Relaxed crystal structures

Sc5MnGe3 (P63/mcm), relaxed in r2SCAN:
{"group": "P6_3/mcm", "cell": {"a": 8.195, "c": 5.954}, "sites": [["Sc", "4d", "1/3", "2/3", 0], ["Sc", "6g", 0.2888, 0, 0.25], ["Ge", "6g", 0.6276, 0, 0.25], ["Mn", "2b", 0, 0, 0]]}

ScMnBe (Imma), relaxed in r2SCAN:
{"group": "Imma", "cell": {"a": 5.103, "b": 5.097, "c": 6.895}, "sites": [["Sc", "4e", 0, 0.25, 0.6222], ["Mn", "4a", 0, 0, 0], ["Be", "4c", 0.25, 0.25, 0.25]]}

ScMnPd2 (P42/mmc), relaxed in r2SCAN:
{"group": "P4_2/mmc", "cell": {"a": 6.47, "c": 6.263}, "sites": [["Mn", "2a", 0, 0, 0], ["Mn", "2c", 0, 0.5, 0], ["Sc", "2b", 0.5, 0.5, 0], ["Sc", "2d", 0, 0.5, 0.5], ["Pd", "8n", 0.2447, 0.2447, 0.25]]}

Sc2Mn3Be (Pmma), relaxed in r2SCAN:
{"group": "Pmma", "cell": {"a": 5.177, "b": 5.227, "c": 7.054}, "sites": [["Sc", "2e", 0.25, 0, 0.6179], ["Sc", "2f", 0.25, 0.5, 0.8653], ["Mn", "2a", 0, 0, 0], ["Mn", "4k", 0.25, 0.2617, 0.2556], ["Be", "2d", 0, 0.5, 0.5]]}

ScMnBe (P4122), relaxed in r2SCAN:
{"group": "P4_122", "cell": {"a": 5.037, "c": 7.076}, "sites": [["Sc", "4c", 0.2578, 0.2578, 0.375], ["Mn", "4a", 0, 0.248, 0], ["Be", "4b", 0.5, 0.254, 0]]}

ScMnGa (P4122), relaxed in r2SCAN:
{"group": "P4_122", "cell": {"a": 5.271, "c": 7.343}, "sites": [["Sc", "4c", 0.2552, 0.2552, 0.375], ["Mn", "4a", 0, 0.2302, 0], ["Ga", "4b", 0.5, 0.2257, 0]]}

ScMnZn (P4122), relaxed in r2SCAN:
{"group": "P4_122", "cell": {"a": 5.268, "c": 7.319}, "sites": [["Sc", "4c", 0.2548, 0.2548, 0.375], ["Mn", "4a", 0, 0.2354, 0], ["Zn", "4b", 0.5, 0.2463, 0]]}

ScMnCu (P4122), relaxed in r2SCAN:
{"group": "P4_122", "cell": {"a": 5.138, "c": 7.221}, "sites": [["Sc", "4c", 0.2588, 0.2588, 0.375], ["Mn", "4a", 0, 0.2411, 0], ["Cu", "4b", 0.5, 0.2466, 0]]}
